Relaxed crystal structures

NaGaF4 (Cmcm), relaxed in r2SCAN:
{"group": "Cmcm", "cell": {"a": 3.789, "b": 15.243, "c": 5.372}, "sites": [["Na", "4c", 0, 0.3045, 0.25], ["Ga", "4c", 0, 0.0884, 0.25], ["F", "4a", 0, 0, 0], ["F", "4c", 0.5, 0.085, 0.25], ["F", "8f", 0, 0.1748, 0.0066]]}

NaGa2F7 (Imma), relaxed in r2SCAN:
{"group": "Imma", "cell": {"a": 7.14, "b": 9.843, "c": 7.695}, "sites": [["Na", "4d", 0.25, 0.25, 0.75], ["Ga", "4c", 0.25, 0.25, 0.25], ["Ga", "4b", 0, 0, 0.5], ["F", "4e", 0, 0.25, 0.1692], ["F", "8h", 0, 0.4006, 0.7017], ["F", "16j", 0.1961, 0.382, 0.4186]]}

NaZnGaF6 (Pc), relaxed in r2SCAN:
{"group": "Pc", "cell": {"a": 5.278, "b": 5.448, "c": 9.227, "beta": 124.8}, "sites": [["Na", "2a", 0.238, 0.8114, 0.75], ["Zn", "2a", 0.0034, 0.7411, 0.0004], ["Ga", "2a", 0.5039, 0.744, 0.5], ["F", "2a", 0.1818, 0.953, 0.4599], ["F", "2a", 0.8484, 0.5584, 0.5509], ["F", "2a", 0.2687, 0.4569, 0.4499], ["F", "2a", 0.7487, 0.0284, 0.5431], ["F", "2a", 0.3466, 0.7731, 0.2587], ["F", "2a", 0.6488, 0.7289, 0.7412]]}

NaGa2F7 (C2), relaxed in r2SCAN:
{"group": "C2", "cell": {"a": 18.44, "b": 4.879, "c": 5.296, "beta": 101.23}, "sites": [["Na", "4c", 0.2352, 0.75, 0.7243], ["Ga", "4c", 0.0973, -0.1965, 0.0351], ["Ga", "4c", 0.097, 0.2881, 0.5326], ["F", "2a", 0, 0.6642, 0], ["F", "2b", 0, 0.4279, 0.5], ["F", "4c", 0.1923, -0.077, 0.0615], ["F", "4c", 0.1927, 0.1699, 0.5625], ["F", "4c", 0.069, 0.112, 0.209], ["F", "4c", 0.1248, 0.6069, 0.3545], ["F", "4c", 0.1251, 0.492, 0.8477], ["F", "4c", 0.0694, -0.0183, 0.7101]]}

NaGaF4 (C2/m), relaxed in r2SCAN:
{"group": "C2/m", "cell": {"a": 12.517, "b": 7.351, "c": 7.302, "beta": 127.54}, "sites": [["Na", "2d", 0, 0.5, 0.5], ["Na", "4f", 0.25, 0.25, 0.5], ["Ga", "2b", 0, 0.5, 0], ["Ga", "4e", 0.25, 0.25, 0], ["F", "4i", 0.1417, 0.5, 0.3123], ["F", "8j", 0.3286, 0.204, 0.3052], ["F", "4i", 0.1936, 0, -0.0747], ["F", "8j", 0.4187, 0.1871, 0.0597]]}

NaGaF4 (C2), relaxed in r2SCAN:
{"group": "C2", "cell": {"a": 12.795, "b": 7.301, "c": 6.119, "beta": 112.03}, "sites": [["Na", "2b", 0, 0.26, 0.5], ["Na", "4c", 0.7534, 0.9641, 0.5366], ["Ga", "2a", 0, 0.4627, 0], ["Ga", "4c", 0.2482, 0.2069, -0.0002], ["F", "4c", 0.0742, 0.4537, 0.3187], ["F", "4c", 0.2883, 0.2436, 0.3151], ["F", "4c", 0.3075, 0.6746, 0.3253], ["F", "4c", 0.2171, -0.0443, 0.055], ["F", "4c", 0.3967, 0.1438, 0.0246], ["F", "4c", 0.4059, 0.769, 0.0495]]}

NaGa2F7 (P1), relaxed in r2SCAN:
{"group": "P1", "cell": {"a": 7.196, "b": 7.205, "c": 6.234, "alpha": 87.51, "beta": 109.78, "gamma": 120.03}, "sites": [["Na", "1a", 0.985, 0.86, 0.5], ["Na", "1a", 0.4512, 0.2534, 0.363], ["Ga", "1a", 0.025, 0.5409, -0.0594], ["Ga", "1a", 0.529, 0.5525, -0.057], ["Ga", "1a", 0.5183, 0.0469, -0.0749], ["Ga", "1a", 0.0203, 0.3171, 0.4462], ["F", "1a", 0.0599, 0.5399, 0.2537], ["F", "1a", 0.6864, 0.1572, 0.2516], ["F", "1a", 0.6773, 0.5876, 0.2538], ["F", "1a", 0.0859, 0.1645, 0.2859], ["F", "1a", 0.979, 0.5108, 0.6208], ["F", "1a", 0.3539, 0.4928, 0.6246], ["F", "1a", 0.3615, 0.988, 0.613], ["F", "1a", 0.9618, 0.1222, 0.6405], ["F", "1a", 0.7878, 0.2514, 0.8776], ["F", "1a", 0.7917, 0.6155, 0.8675], ["F", "1a", 0.4276, 0.252, 0.9404], ["F", "1a", 0.2619, 0.4838, 0.007], ["F", "1a", 0.2436, 0.843, -0.0156], ["F", "1a", 0.6127, 0.8454, -0.0525]]}

NaScGaF7 (C2), relaxed in r2SCAN:
{"group": "C2", "cell": {"a": 18.689, "b": 4.993, "c": 5.517, "beta": 101.22}, "sites": [["Na", "4c", 0.2654, 0.75, 0.7848], ["Ga", "4c", 0.0976, 0.7102, 0.0292], ["Sc", "4c", 0.1011, 0.1958, 0.536], ["F", "2a", 0, 0.5756, 0], ["F", "2b", 0, 0.3482, 0.5], ["F", "4c", 0.1909, 0.8451, 0.0491], ["F", "4c", 0.2003, 0.0736, 0.5559], ["F", "4c", 0.0717, 0.0038, 0.2071], ["F", "4c", 0.128, 0.5099, 0.3271], ["F", "4c", 0.1283, 0.4041, 0.8621], ["F", "4c", 0.0697, -0.1202, 0.7181]]}

NaGaAlF7 (Imma), relaxed in r2SCAN:
{"group": "Imma", "cell": {"a": 6.927, "b": 9.745, "c": 7.453}, "sites": [["Na", "4d", 0.25, 0.25, 0.75], ["Al", "4c", 0.25, 0.25, 0.25], ["Ga", "4b", 0, 0, 0.5], ["F", "4e", 0, 0.25, 0.1805], ["F", "8h", 0, 0.4028, 0.7098], ["F", "16j", 0.2005, 0.3784, 0.4168]]}
